Relaxed structures from a DFT study of these cases:
- a Ge dangling bond (backed by two Ge and one O) with added H near the interface of HfO2 on Ge(001)
- a Ge dangling bond (backed by two Ge and one O) near the interface of HfO2 on Ge(001)

They can include metastable forms and reference structures, such as a clean host or a free molecule. Learned potentials proposed many of the starting structures, and made any amorphous part.

A periodic cell (Ge88H5Hf37O86, charge +1), relaxed in r2SCAN:
216
Lattice="11.3521 0 0 0 11.3521 0 -0.0988 -0.4446 27.7928" pbc="T T T"
Ge 11.091 8.832 0.377
Ge 0.449 2.466 0.479
Ge 8.211 5.526 0.508
Ge 5.9 7.942 0.489
Ge 2.727 0.043 0.588
Ge 8.755 0.02 0.638
Ge 5.166 3.243 0.65
Ge 3.359 5.014 0.666
Ge 9.874 7.039 1.631
Ge 7.117 9.794 1.677
Ge 4.241 1.386 1.923
Ge 1.335 9.9 1.925
Ge 10.135 1.412 2.016
Ge 1.542 4.091 1.983
Ge 6.982 4.119 2.028
Ge 4.259 6.884 1.975
Ge 11.332 5.611 3.148
Ge 8.528 8.42 3.205
Ge 5.687 11.202 3.151
Ge 8.556 2.767 3.307
Ge 2.807 8.415 3.254
Ge 2.864 2.668 3.492
Ge 5.694 5.574 3.502
Ge 0.036 11.26 3.465
Ge 7.166 1.205 4.566
Ge 9.935 4.245 4.701
Ge 1.407 6.963 4.657
Ge 7.121 7.087 4.747
Ge 9.926 9.776 4.725
Ge 4.254 9.858 4.668
Ge 1.416 1.321 4.879
Ge 4.295 4.103 4.883
Ge 8.536 5.674 6.148
Ge 0.011 8.369 6.132
Ge 5.659 8.472 6.147
Ge 8.516 11.217 6.111
Ge 11.318 2.805 6.179
Ge 2.82 5.576 6.172
Ge 2.847 11.226 6.19
Ge 6.005 2.416 6.416
H 6.985 1.478 7.292
Ge 9.847 1.368 7.541
Ge 4.188 7.064 7.549
Ge 4.186 1.314 7.633
Ge 1.373 4.233 7.602
Ge 7.106 4.285 7.569
Ge 9.925 7.055 7.612
Ge 1.375 9.821 7.559
Ge 7.06 9.909 7.57
Ge 11.297 -0.081 8.948
Ge 5.645 -0.076 9.048
Ge 2.797 2.796 9.001
Ge 8.497 2.836 9.016
Ge -0.03 5.629 9.042
Ge 5.611 5.641 8.962
Ge 2.768 8.429 9.021
Ge 8.501 8.506 9.013
Ge 1.372 1.326 10.34
Ge 7.061 7.044 10.342
Ge 7.094 1.375 10.398
Ge 4.228 4.215 10.433
Ge 4.219 9.826 10.397
Ge 9.964 4.176 10.451
Ge 1.354 7.041 10.481
Ge 9.938 9.894 10.478
Ge 2.783 -0.079 11.764
Ge 0.031 2.688 11.848
Ge 5.667 2.763 11.828
Ge 8.52 5.682 11.761
Ge 5.621 8.387 11.793
Ge 8.562 0.034 11.885
Ge 2.733 5.574 11.888
Ge -0.01 8.473 11.986
Ge 7.263 4.1 13.123
Ge 7.034 9.929 13.08
Ge 4.138 1.376 13.166
Ge 4.177 6.981 13.243
Ge 1.314 4.159 13.325
Ge 1.461 9.94 13.343
Ge 10.023 1.355 13.419
Ge 9.883 7.01 13.358
Ge 5.881 5.642 14.313
Ge 5.488 -0.159 14.45
Ge 9.096 3.304 14.608
Ge 10.798 5.109 14.565
Ge 8.173 8.37 14.553
Ge 3.172 8.742 14.642
Ge 2.609 2.556 14.699
O 6.76 7.216 14.7
Ge 0.256 0.093 14.931
O 4.367 10.011 15.23
O 1.468 1.353 15.532
H 6.3 0.506 15.575
O 5.834 5.188 16.017
H 11.244 5.356 15.995
O 3.553 2.857 16.11
O 2.564 8.459 16.23
O 8.673 3.004 16.297
O 7.977 8.811 16.255
O 10.865 10.798 16.349
O 2.988 5.634 16.355
O 8.449 5.924 16.666
Hf 6.559 7.105 16.864
O -0.005 7.909 17.021
O 4.938 8.064 17.172
O 4.307 0.536 17.344
Hf 1.813 6.897 17.432
O 8.07 0.487 17.496
O 5.759 3.018 17.511
Hf 7.47 4.167 17.477
Hf 3.965 4.397 17.55
O 2.061 10.641 17.533
Hf 4.003 9.805 17.577
Hf 2.405 1.298 17.752
O 0.24 5.634 17.908
Hf 6.194 1.095 17.972
O 2.178 3.325 18.095
Hf 0.233 9.704 18.057
Hf 9.809 6.708 18.19
Hf 8.152 9.812 18.164
O 6.087 10.271 18.193
O 5.815 5.616 18.361
Hf 9.719 1.536 18.524
O 7.58 7.7 18.524
O 0.479 1.191 18.588
O 9.838 8.606 18.841
O 2.783 5.668 18.893
O 1.855 8.325 18.898
O 9.842 10.883 18.862
O 8.015 2.7 18.973
O 10.441 3.466 18.961
O 8.302 5.245 18.968
Hf 0.884 4.266 19.29
O 3.937 9.881 19.586
O 2.867 1.111 19.765
O 5.74 0.959 19.869
O 4.23 3.748 19.86
Hf 6.762 6.429 19.936
O 0.583 10.21 20.07
O 7.73 10.168 20.135
O 10.227 6.119 20.168
Hf 9.056 4.019 20.466
O 5.943 8.151 20.511
O 10.064 1.375 20.614
Hf 5.73 10.23 20.59
Hf 0.975 0.851 20.688
O 1.246 2.874 20.819
Hf 3.393 5.424 20.85
Hf 2.406 9.092 20.762
Hf 4.419 2.081 20.9
O 1.239 5.442 21.013
Hf 9.562 10.381 20.97
O 7.841 5.431 21.336
O 3.337 7.348 21.333
O 5.359 5.769 21.473
O 10.45 3.932 21.912
Hf 10.974 6.735 21.931
O 9.53 8.562 21.901
O 4.166 9.539 22.049
O 2.012 10.835 22.003
O 8.057 3.007 22.051
O 0.891 8.313 22.137
O 5.427 0.314 22.228
O 10.899 -0.145 22.365
O 8.362 0.132 22.356
Hf 5.156 7.75 22.405
O 3.21 1.744 22.481
O 5.339 3.14 22.495
O 3.043 4.391 22.54
Hf 1.015 3.891 22.623
Hf 9.664 1.835 22.738
O 6.744 9.209 22.719
Hf 6.772 4.487 22.763
Hf 3.648 -0.129 23.304
O 0.359 2.042 23.371
O 9.534 6.43 23.351
O 6.767 6.684 23.379
O 0.638 5.72 23.527
Hf 0.602 9.868 23.457
Hf 8.378 8.192 23.642
Hf 6.808 -0.194 23.737
Hf 3.862 3.197 23.978
O 4.601 7.475 24.334
O 2.435 9.869 24.319
O 9.563 3.393 24.42
O 10.329 9.051 24.435
O 9.266 0.973 24.607
O 5.005 10.413 24.625
O 6.695 1.623 24.735
O 1.872 3.688 24.665
O 7.393 4.519 24.727
O 4.888 4.713 24.798
O 3.113 1.391 24.924
O 7.968 9.871 24.891
O 0.283 -0.14 25.131
Hf 9.386 5.374 25.056
Hf 1.139 1.72 25.223
Hf 6.084 6.289 25.292
Hf 1.451 5.727 25.441
O 8.132 6.983 25.467
Hf 8.236 2.45 25.611
Hf 3.688 8.866 25.554
Hf 9.711 10.627 25.576
O 2.182 7.523 25.689
O 11.003 5.74 26.168
O 11.231 2.489 26.658
O 5.23 7.782 26.657
H 0.316 8.057 26.849
O 8.644 4.097 26.948
O 2.594 4.953 26.927
O 8.5 0.588 26.978
H 5.539 2.401 27.032
O 3.432 9.93 27.253
O 1.585 0.854 27.573
O 6.716 6.04 27.605
O 9.865 9.769 27.573

A periodic cell (Ge88H5Hf37O86, charge +1), relaxed in r2SCAN:
216
Lattice="11.3521 0 0 0 11.3521 0 -0.0988 -0.4446 27.7928" pbc="T T T"
Ge 11.051 8.852 0.36
Ge 0.415 2.498 0.475
Ge 8.196 5.551 0.519
Ge 5.888 7.986 0.482
Ge 2.711 0.073 0.583
Ge 8.743 0.051 0.639
Ge 5.161 3.294 0.639
Ge 3.343 5.05 0.656
Ge 9.853 7.069 1.647
Ge 7.107 9.825 1.694
Ge 4.233 1.438 1.9
Ge 4.25 6.93 1.947
Ge 1.278 9.939 1.896
Ge 10.108 1.445 2.033
Ge 1.506 4.128 1.951
Ge 6.971 4.139 2.045
Ge 5.724 -0.042 3.14
Ge 11.314 5.637 3.145
Ge 2.712 8.407 3.176
Ge 8.519 8.457 3.231
Ge 2.816 2.709 3.449
Ge 8.527 2.775 3.353
Ge 5.661 5.623 3.476
Ge 0.017 11.293 3.478
Ge 4.012 10.092 4.429
Ge 7.108 1.288 4.71
Ge 9.955 4.24 4.712
Ge 1.368 6.992 4.675
Ge 4.246 4.15 4.814
Ge 7.182 7.018 4.756
Ge 9.902 9.824 4.754
Ge 1.413 1.356 4.888
H 5 9.109 5.318
Ge 2.794 5.586 6.132
Ge -0.019 8.396 6.135
Ge 2.835 -0.067 6.242
Ge 8.508 -0.097 6.158
Ge 5.705 2.72 6.152
Ge 11.329 2.811 6.199
Ge 8.564 5.608 6.193
Ge 5.898 8.23 6.431
Ge 4.321 1.332 7.622
Ge 9.909 1.342 7.587
Ge 1.426 4.204 7.618
Ge 7.113 4.156 7.568
Ge 4.183 6.952 7.626
Ge 9.96 7.018 7.634
Ge 1.404 9.789 7.572
Ge 7.162 9.899 7.679
Ge -0.006 -0.112 8.972
Ge 2.867 2.763 9.006
Ge 8.524 2.776 9.021
Ge 5.662 5.544 8.998
Ge 0.015 5.598 9.047
Ge 2.796 8.405 9.037
Ge 5.698 -0.086 9.069
Ge 8.572 8.453 9.075
Ge 1.416 1.315 10.351
Ge 7.129 1.356 10.449
Ge 7.081 7.001 10.369
Ge 4.238 9.819 10.408
Ge 4.247 4.181 10.485
Ge 9.977 4.162 10.452
Ge 1.371 7.024 10.508
Ge 9.984 9.88 10.528
Ge 2.81 -0.089 11.768
Ge 0.043 2.676 11.834
Ge 8.547 5.654 11.778
Ge 5.636 8.37 11.787
Ge 8.591 0.02 11.908
Ge 5.698 2.744 11.862
Ge 2.749 5.562 11.901
Ge 0.017 8.454 12.013
Ge 7.062 9.9 13.087
Ge 4.166 1.351 13.19
Ge 7.3 4.078 13.164
Ge 1.329 4.137 13.326
Ge 4.198 6.963 13.259
Ge 10.059 1.341 13.438
Ge 9.906 6.987 13.386
Ge 1.499 9.924 13.361
Ge 5.902 5.625 14.314
Ge 5.516 -0.188 14.455
Ge 9.136 3.28 14.639
Ge 10.826 5.085 14.578
Ge 8.191 8.347 14.559
Ge 3.194 8.725 14.647
Ge 2.629 2.544 14.691
O 6.759 7.214 14.704
Ge 0.278 0.081 14.92
O 4.391 9.99 15.245
O 1.485 1.346 15.534
H 6.331 0.474 15.578
O 5.834 5.186 16.025
H 11.278 5.332 16.007
O 3.554 2.866 16.112
O 2.564 8.465 16.236
O 8.725 2.993 16.343
O 7.982 8.804 16.259
O 10.873 10.798 16.338
O 2.981 5.644 16.358
O 8.445 5.922 16.669
Hf 6.551 7.106 16.866
O -0.018 7.916 17.024
O 4.931 8.059 17.192
O 4.298 0.537 17.333
Hf 1.804 6.906 17.436
O 8.051 0.494 17.483
O 5.763 3.022 17.509
Hf 7.474 4.17 17.476
Hf 3.962 4.408 17.548
O 2.054 10.647 17.543
Hf 3.994 9.805 17.576
Hf 2.398 1.308 17.734
O 0.228 5.648 17.922
Hf 6.179 1.097 17.964
Hf 0.221 9.714 18.049
O 2.174 3.335 18.092
Hf 9.797 6.723 18.198
Hf 8.142 9.82 18.157
O 6.078 10.272 18.196
O 5.806 5.62 18.366
Hf 9.705 1.556 18.496
O 7.578 7.702 18.527
O 0.471 1.211 18.577
O 9.831 10.903 18.837
O 2.774 5.679 18.894
O 1.841 8.335 18.901
O 9.83 8.623 18.85
O 8.009 2.704 18.983
O 10.431 3.479 18.968
O 8.29 5.249 18.971
Hf 0.879 4.27 19.288
O 3.929 9.89 19.587
O 2.857 1.124 19.758
O 5.729 0.967 19.863
O 4.219 3.762 19.86
Hf 6.751 6.434 19.938
O 0.555 10.223 20.071
O 7.728 10.182 20.131
O 10.203 6.142 20.176
Hf 9.038 4.022 20.468
O 5.936 8.161 20.512
O 10.058 1.377 20.603
Hf 5.726 10.241 20.586
Hf 0.966 0.867 20.671
O 1.24 2.887 20.823
Hf 3.38 5.438 20.849
Hf 2.395 9.107 20.76
Hf 4.407 2.09 20.89
Hf 9.565 10.399 20.949
O 1.221 5.455 21.011
O 7.823 5.433 21.34
O 3.324 7.363 21.332
O 5.343 5.783 21.479
O 10.435 3.926 21.911
Hf 10.96 6.762 21.927
O 9.525 8.583 21.9
O 2 10.852 21.995
O 8.042 3.014 22.061
O 0.884 8.332 22.142
O 4.154 9.553 22.05
O 5.416 0.33 22.222
O 8.352 0.145 22.349
O 10.885 -0.127 22.368
Hf 5.143 7.766 22.402
O 3.201 1.761 22.478
O 5.325 3.151 22.486
O 3.025 4.409 22.541
Hf 0.997 3.907 22.622
Hf 9.657 1.843 22.727
O 6.731 9.23 22.714
Hf 6.754 4.497 22.77
Hf 3.637 -0.111 23.296
O 9.519 6.453 23.347
O 0.349 2.056 23.374
O 6.758 6.706 23.378
O 0.615 5.737 23.528
Hf 0.589 9.889 23.455
Hf 8.368 8.219 23.634
Hf 6.8 -0.166 23.728
Hf 3.849 3.213 23.968
O 4.587 7.493 24.334
O 2.422 9.895 24.319
O 9.566 3.421 24.426
O 10.314 9.074 24.436
O 9.245 0.998 24.602
O 4.992 10.435 24.622
O 6.683 1.651 24.731
O 1.858 3.709 24.667
O 7.394 4.537 24.734
O 4.899 4.732 24.765
O 3.098 1.411 24.922
O 7.952 9.895 24.887
O 0.268 -0.119 25.134
Hf 9.385 5.4 25.052
Hf 1.125 1.741 25.22
Hf 6.081 6.315 25.285
Hf 1.443 5.753 25.431
O 8.123 7.004 25.469
Hf 3.68 8.893 25.546
Hf 8.226 2.487 25.602
Hf 9.691 10.654 25.57
O 2.168 7.552 25.686
O 11.002 5.762 26.174
O 5.24 7.826 26.645
O 11.194 2.495 26.651
H 0.29 8.072 26.839
O 2.616 4.987 26.903
O 8.483 0.614 26.981
H 5.541 2.45 27.023
O 8.633 4.127 26.959
O 3.412 9.947 27.257
O 1.57 0.893 27.584
O 6.701 6.071 27.625
O 9.832 9.79 27.566

A periodic cell (Ge88H5Hf37O86, charge +1), relaxed in r2SCAN:
216
Lattice="11.3521 0 0 0 11.3521 0 -0.0988 -0.4446 27.7928" pbc="T T T"
Ge 11.057 8.833 0.371
Ge 0.415 2.471 0.47
Ge 8.19 5.529 0.513
Ge 5.882 7.963 0.481
Ge 2.707 0.044 0.59
Ge 8.726 0.025 0.631
Ge 5.16 3.233 0.649
Ge 3.346 4.999 0.639
Ge 9.847 7.048 1.64
Ge 7.091 9.809 1.697
Ge 4.234 1.38 1.924
Ge 1.503 4.102 1.946
Ge 4.234 6.885 1.921
Ge 1.302 9.9 1.914
Ge 10.09 1.427 2.013
Ge 6.966 4.114 2.037
Ge 11.306 5.616 3.133
Ge 2.759 8.377 3.198
Ge 8.498 8.427 3.218
Ge 5.684 11.232 3.189
Ge 8.521 2.759 3.345
Ge 2.826 2.688 3.439
Ge -0.01 11.262 3.447
Ge 5.665 5.611 3.456
Ge 4.258 9.771 4.598
Ge 7.111 1.252 4.686
Ge 9.93 4.242 4.705
Ge 1.365 6.968 4.652
Ge 9.874 9.807 4.74
Ge 1.374 1.356 4.839
Ge 4.229 4.159 4.801
Ge 7.106 7.07 4.761
Ge 2.625 10.986 5.97
Ge 5.75 2.759 6.1
Ge 2.791 5.598 6.134
Ge 11.293 8.351 6.107
Ge 11.312 2.806 6.2
Ge 8.522 5.644 6.16
Ge 5.651 8.456 6.162
Ge 8.493 11.243 6.16
H 3.65 0.439 6.997
Ge 9.889 1.34 7.577
Ge 1.413 4.215 7.599
Ge 7.116 4.188 7.565
Ge 4.211 7.011 7.551
Ge 9.922 7.008 7.626
Ge 1.324 9.725 7.596
Ge 7.085 9.863 7.595
Ge 4.537 1.569 7.839
Ge -0.031 -0.103 8.966
Ge 8.523 2.79 9.012
Ge 0.001 5.606 9.034
Ge 5.643 5.591 8.958
Ge 2.804 8.388 9.013
Ge 8.523 8.471 9.025
Ge 5.767 -0.103 9.117
Ge 2.832 2.829 9.059
Ge 7.072 7.014 10.35
Ge 1.41 1.304 10.352
Ge 9.974 4.17 10.446
Ge 4.219 9.829 10.396
Ge 7.164 1.375 10.48
Ge 4.257 4.241 10.493
Ge 1.367 7.031 10.495
Ge 9.951 9.878 10.504
Ge 2.806 -0.088 11.773
Ge 0.04 2.682 11.828
Ge 8.537 5.665 11.761
Ge 5.629 8.379 11.774
Ge 8.607 0.022 11.927
Ge 5.692 2.763 11.852
Ge 2.74 5.587 11.912
Ge 0.001 8.461 11.988
Ge 7.052 9.907 13.084
Ge 4.163 1.365 13.18
Ge 7.295 4.091 13.152
Ge 1.325 4.141 13.323
Ge 4.197 6.981 13.261
Ge 10.069 1.349 13.446
Ge 9.898 6.995 13.369
Ge 1.483 9.923 13.354
Ge 5.896 5.631 14.309
Ge 5.509 -0.176 14.449
Ge 9.13 3.289 14.626
Ge 10.818 5.095 14.566
Ge 8.187 8.353 14.551
Ge 3.185 8.734 14.644
Ge 2.63 2.551 14.688
O 6.76 7.216 14.699
Ge 0.284 0.088 14.925
O 4.376 10.008 15.237
O 1.499 1.346 15.537
H 6.324 0.484 15.573
O 5.835 5.187 16.018
H 11.27 5.346 15.994
O 3.578 2.881 16.088
O 2.564 8.465 16.234
O 8.713 2.995 16.324
O 2.984 5.646 16.349
O 7.988 8.803 16.254
O 10.878 10.801 16.341
O 8.448 5.92 16.663
Hf 6.557 7.103 16.86
O -0.018 7.912 17.02
O 4.939 8.065 17.174
O 4.302 0.541 17.338
Hf 1.805 6.902 17.43
O 8.058 0.49 17.484
O 5.766 3.02 17.506
Hf 7.476 4.166 17.47
Hf 3.967 4.406 17.536
O 2.058 10.639 17.543
Hf 4.002 9.807 17.57
Hf 2.399 1.296 17.746
O 0.231 5.64 17.912
Hf 6.187 1.098 17.968
O 2.179 3.326 18.075
Hf 0.225 9.707 18.05
Hf 9.801 6.716 18.193
Hf 8.145 9.815 18.155
O 6.082 10.272 18.191
O 5.807 5.619 18.359
Hf 9.711 1.546 18.502
O 7.58 7.699 18.522
O 0.474 1.202 18.582
O 9.835 10.892 18.841
O 2.776 5.669 18.885
O 1.838 8.324 18.901
O 9.833 8.615 18.852
O 8.011 2.698 18.976
O 10.435 3.471 18.961
O 8.292 5.244 18.965
Hf 0.885 4.261 19.276
O 3.933 9.879 19.581
O 2.858 1.111 19.764
O 5.733 0.961 19.865
O 4.221 3.751 19.854
Hf 6.754 6.429 19.933
O 0.563 10.217 20.069
O 7.727 10.172 20.128
O 10.207 6.131 20.169
Hf 9.044 4.019 20.463
O 5.938 8.153 20.508
O 10.061 1.372 20.606
Hf 5.726 10.232 20.585
Hf 0.965 0.857 20.684
O 1.242 2.879 20.812
Hf 3.383 5.427 20.841
Hf 2.397 9.096 20.756
Hf 4.409 2.082 20.891
O 1.226 5.444 21.002
Hf 9.564 10.38 20.95
O 7.827 5.427 21.335
O 3.327 7.352 21.326
O 5.347 5.773 21.471
O 10.438 3.93 21.908
Hf 10.963 6.744 21.924
O 9.524 8.565 21.898
O 4.157 9.542 22.046
O 2.001 10.839 21.999
O 8.046 3.006 22.052
O 0.883 8.317 22.133
O 5.417 0.316 22.223
O 8.353 0.133 22.348
O 10.884 -0.148 22.363
Hf 5.145 7.753 22.399
O 3.202 1.747 22.477
O 5.328 3.139 22.486
O 3.031 4.396 22.532
Hf 1.002 3.896 22.611
Hf 9.652 1.83 22.725
O 6.734 9.214 22.714
Hf 6.758 4.487 22.763
Hf 3.639 -0.126 23.297
O 9.525 6.436 23.347
O 0.35 2.038 23.353
O 6.759 6.691 23.375
O 0.629 5.728 23.52
Hf 0.591 9.87 23.452
Hf 8.37 8.2 23.635
Hf 6.801 -0.186 23.728
Hf 3.849 3.201 23.966
O 4.587 7.478 24.329
O 2.425 9.87 24.315
O 9.565 3.4 24.42
O 10.318 9.054 24.434
O 9.253 0.978 24.601
O 1.853 3.689 24.65
O 4.994 10.42 24.622
O 6.688 1.633 24.727
O 7.392 4.521 24.726
O 4.893 4.717 24.77
O 3.095 1.395 24.92
O 7.957 9.877 24.885
O 0.273 -0.137 25.127
Hf 9.382 5.381 25.05
Hf 1.121 1.725 25.206
Hf 6.08 6.299 25.283
Hf 1.445 5.731 25.428
O 8.124 6.987 25.465
Hf 3.68 8.873 25.549
Hf 8.229 2.463 25.602
Hf 9.697 10.634 25.571
O 2.179 7.523 25.7
O 11.002 5.739 26.166
O 11.199 2.472 26.645
O 5.245 7.811 26.641
H 0.282 8.053 26.844
O 2.608 4.926 26.888
O 8.479 0.591 26.972
H 5.543 2.382 27.036
O 8.632 4.106 26.953
O 3.411 9.93 27.255
O 1.566 0.861 27.59
O 6.698 6.05 27.616
O 9.837 9.774 27.572

A periodic cell (Ge88H5Hf37O86, charge +1), relaxed in r2SCAN:
216
Lattice="11.3521 0 0 0 11.3521 0 -0.0988 -0.4446 27.7928" pbc="T T T"
Ge 11.049 8.837 0.362
Ge 0.413 2.476 0.471
Ge 8.185 5.531 0.51
Ge 5.877 7.964 0.48
Ge 2.706 0.049 0.589
Ge 8.734 0.036 0.636
Ge 5.14 3.224 0.635
Ge 3.337 5.008 0.647
Ge 9.845 7.049 1.634
Ge 7.089 9.817 1.684
Ge 4.225 1.381 1.936
Ge 4.226 6.9 1.93
Ge 1.284 9.909 1.9
Ge 10.106 1.425 2.03
Ge 1.497 4.104 1.95
Ge 6.962 4.09 2.009
Ge 11.3 5.621 3.132
Ge 2.734 8.403 3.195
Ge 8.505 8.446 3.204
Ge 5.687 11.224 3.189
Ge 8.519 2.757 3.342
Ge 2.803 2.681 3.447
Ge 5.653 5.577 3.429
Ge 0.02 11.272 3.469
Ge 4.163 9.865 4.598
Ge 7.085 1.275 4.686
Ge 9.927 4.243 4.704
Ge 1.359 6.976 4.65
Ge 7.141 7.015 4.704
Ge 9.899 9.801 4.737
Ge 4.232 4.133 4.799
Ge 1.424 1.318 4.89
Ge 5.408 8.214 5.911
Ge 8.545 -0.054 6.117
Ge 5.696 2.711 6.141
Ge 2.755 5.554 6.115
Ge -0.013 8.389 6.122
Ge 11.328 2.804 6.176
Ge 8.523 5.631 6.18
Ge 2.867 11.23 6.214
H 6.266 9.187 6.946
Ge 4.301 1.325 7.602
Ge 9.92 1.363 7.589
Ge 1.403 4.187 7.611
Ge 7.096 4.16 7.55
Ge 4.14 6.945 7.58
Ge 9.953 7.021 7.61
Ge 1.396 9.801 7.561
Ge 7.337 10.099 7.837
Ge -0.006 -0.103 8.967
Ge 2.861 2.764 8.993
Ge 8.516 2.795 9.01
Ge 0.004 5.603 9.033
Ge 5.647 5.57 8.953
Ge 2.783 8.407 9.011
Ge 5.68 -0.025 9.113
Ge 8.601 8.443 9.098
Ge 1.415 1.321 10.347
Ge 9.973 4.171 10.445
Ge 7.06 7.01 10.353
Ge 4.232 9.812 10.396
Ge 7.134 1.4 10.476
Ge 4.243 4.203 10.459
Ge 1.367 7.031 10.495
Ge 9.998 9.896 10.54
Ge 2.809 -0.088 11.759
Ge 0.04 2.683 11.828
Ge 8.537 5.666 11.76
Ge 5.631 8.377 11.785
Ge 8.591 0.032 11.912
Ge 5.685 2.779 11.866
Ge 2.742 5.567 11.886
Ge 0.026 8.461 12.016
Ge 7.057 9.91 13.083
Ge 4.161 1.36 13.18
Ge 7.297 4.1 13.16
Ge 1.326 4.143 13.319
Ge 4.19 6.966 13.251
Ge 10.062 1.35 13.438
Ge 9.897 6.996 13.372
Ge 1.504 9.933 13.362
Ge 5.896 5.637 14.312
Ge 5.513 -0.176 14.45
Ge 9.132 3.291 14.628
Ge 10.821 5.096 14.565
Ge 8.186 8.355 14.554
Ge 3.197 8.731 14.643
Ge 2.628 2.55 14.685
O 6.751 7.226 14.701
Ge 0.281 0.09 14.923
O 4.396 9.994 15.24
O 1.489 1.354 15.537
H 6.332 0.484 15.572
O 5.831 5.192 16.02
H 11.272 5.348 15.993
O 3.575 2.882 16.086
O 2.569 8.466 16.23
O 8.714 2.998 16.325
O 2.984 5.647 16.347
O 7.985 8.809 16.254
O 10.876 10.802 16.339
O 8.446 5.925 16.661
Hf 6.554 7.108 16.863
O -0.014 7.916 17.018
O 4.932 8.059 17.19
O 4.301 0.541 17.332
Hf 1.808 6.905 17.429
O 8.058 0.494 17.485
O 5.767 3.023 17.504
Hf 7.476 4.17 17.471
Hf 3.968 4.409 17.534
O 2.058 10.642 17.538
Hf 4 9.806 17.571
Hf 2.4 1.3 17.745
O 0.233 5.644 17.911
Hf 6.184 1.099 17.964
Hf 0.225 9.712 18.049
O 2.181 3.329 18.075
Hf 9.803 6.72 18.191
Hf 8.146 9.82 18.155
O 6.081 10.274 18.189
O 5.811 5.618 18.361
Hf 9.711 1.551 18.502
O 7.581 7.703 18.522
O 0.475 1.204 18.581
O 9.834 8.619 18.846
O 9.834 10.897 18.843
O 2.779 5.672 18.884
O 1.842 8.33 18.898
O 8.014 2.705 18.976
O 10.438 3.475 18.96
O 8.296 5.25 18.964
Hf 0.888 4.266 19.276
O 3.932 9.886 19.581
O 2.859 1.116 19.762
O 5.732 0.965 19.862
O 4.222 3.754 19.856
Hf 6.756 6.434 19.933
O 0.566 10.221 20.066
O 7.727 10.177 20.128
O 10.21 6.136 20.167
Hf 9.049 4.025 20.461
O 5.938 8.158 20.508
O 10.062 1.377 20.606
Hf 5.725 10.237 20.583
Hf 0.966 0.861 20.682
O 1.243 2.883 20.812
Hf 3.385 5.431 20.841
Hf 2.397 9.101 20.756
Hf 4.41 2.086 20.892
O 1.229 5.448 21.001
Hf 9.562 10.386 20.952
O 7.832 5.434 21.333
O 3.329 7.356 21.326
O 5.349 5.776 21.47
O 10.44 3.936 21.908
Hf 10.963 6.748 21.924
O 9.523 8.571 21.897
O 8.047 3.012 22.047
O 4.157 9.547 22.045
O 2.001 10.843 21.998
O 0.883 8.322 22.133
O 5.416 0.322 22.221
O 8.352 0.139 22.347
O 10.885 -0.142 22.363
Hf 5.145 7.758 22.398
O 3.201 1.752 22.476
O 5.329 3.145 22.491
O 3.032 4.402 22.534
Hf 1.004 3.9 22.611
Hf 9.653 1.837 22.725
O 6.734 9.219 22.714
Hf 6.761 4.492 22.758
Hf 3.638 -0.121 23.297
O 9.525 6.441 23.348
O 0.349 2.044 23.356
O 6.758 6.695 23.374
O 0.63 5.733 23.518
Hf 0.591 9.875 23.451
Hf 8.369 8.204 23.635
Hf 6.8 -0.182 23.727
Hf 3.849 3.207 23.969
O 4.586 7.482 24.328
O 2.424 9.876 24.314
O 9.559 3.405 24.417
O 10.317 9.059 24.434
O 9.253 0.982 24.6
O 4.993 10.425 24.62
O 6.687 1.634 24.73
O 1.853 3.695 24.652
O 7.386 4.526 24.723
O 4.882 4.722 24.787
O 3.095 1.4 24.919
O 7.956 9.882 24.885
O 0.273 -0.133 25.127
Hf 9.378 5.385 25.05
Hf 1.121 1.729 25.208
Hf 6.075 6.301 25.282
Hf 1.444 5.737 25.427
O 8.121 6.991 25.466
Hf 3.679 8.878 25.547
Hf 8.229 2.465 25.602
Hf 9.697 10.639 25.57
O 2.176 7.53 25.697
O 10.999 5.744 26.163
O 11.193 2.472 26.645
O 5.239 7.813 26.641
H 0.27 8.054 26.835
O 8.631 4.114 26.947
O 2.594 4.937 26.898
O 8.485 0.603 26.978
H 5.507 2.366 27.019
O 3.41 9.936 27.252
O 1.57 0.873 27.588
O 6.692 6.052 27.615
O 9.83 9.777 27.567
